Relaxed point defects in MgHgSe2 (I-42d)

Each is one defect in a periodic cell, named by the atoms that it adds and removes. Nearby atoms may have rearranged, and its site needn't be the most stable one. Unless it was free, the lattice is the bulk crystal's, which may come from another functional.

One Se vacancy (Hg16Mg16Se31), relaxed in r2SCAN+rVV10:
63
Lattice="-12.0207 0 0 0 -12.0207 0 18.031 18.031 12.1474" pbc="T T T"
Hg -3.001 -9.031 0.031
Mg -5.975 -5.981 0.043
Hg -2.946 -2.976 0.029
Mg 0.018 -6.029 0.053
Hg -8.733 -2.95 0.103
Mg -6.047 -0.077 0.105
Mg 0.073 -0.06 0.093
Se 1.417 -4.438 1.467
Se -4.613 1.506 1.535
Se -1.346 -7.588 1.573
Se -7.425 -7.437 1.608
Se -4.588 -4.455 1.559
Se -1.4 -1.468 1.606
Se -7.612 -1.274 1.711
Hg 2.035 0.798 2.279
Mg -6.096 -2.906 3.005
Hg -3.005 -6.019 3.058
Hg 2.866 -5.891 3.086
Mg 0.061 -2.982 3.103
Hg -3.061 0.033 3.115
Mg -6.071 2.949 3.089
Mg 0.026 2.934 3.131
Se 4.252 1.54 4.345
Se 1.657 -1.491 4.396
Se -1.488 -4.421 4.572
Se 4.516 -4.416 4.56
Se -4.56 -1.584 4.592
Se -1.455 1.526 4.626
Se -4.501 4.371 4.551
Se 1.515 4.396 4.589
Hg 5.78 0.087 5.88
Mg 2.972 -2.955 6.02
Hg 0.107 -0.234 6.034
Hg 5.969 5.942 6.046
Mg 3.056 2.958 6.083
Mg 9.023 2.966 6.096
Hg -0.039 5.979 6.119
Mg 9.003 9.021 6.077
Se 7.512 1.457 7.523
Se 1.597 1.448 7.578
Se 4.42 4.483 7.646
Se 10.421 4.468 7.645
Se 1.648 7.481 7.585
Se 7.603 7.465 7.56
Se 4.397 10.53 7.593
Se 10.411 10.509 7.633
Hg 5.972 8.958 9.005
Hg 6.081 3.002 9.149
Hg 12.093 2.954 9.111
Mg 8.975 5.987 9.127
Hg 12.086 9 9.055
Mg 3.011 12.027 9.149
Mg 8.944 12.049 9.091
Mg 3.048 6.013 9.19
Se 10.566 7.363 10.618
Se 7.475 10.564 10.62
Se 10.519 13.397 10.626
Se 7.572 4.568 10.716
Se 13.516 4.597 10.673
Se 4.604 7.409 10.725
Se 13.526 10.592 10.666
Se 4.535 13.423 10.671
Hg 9.402 9.313 11.861
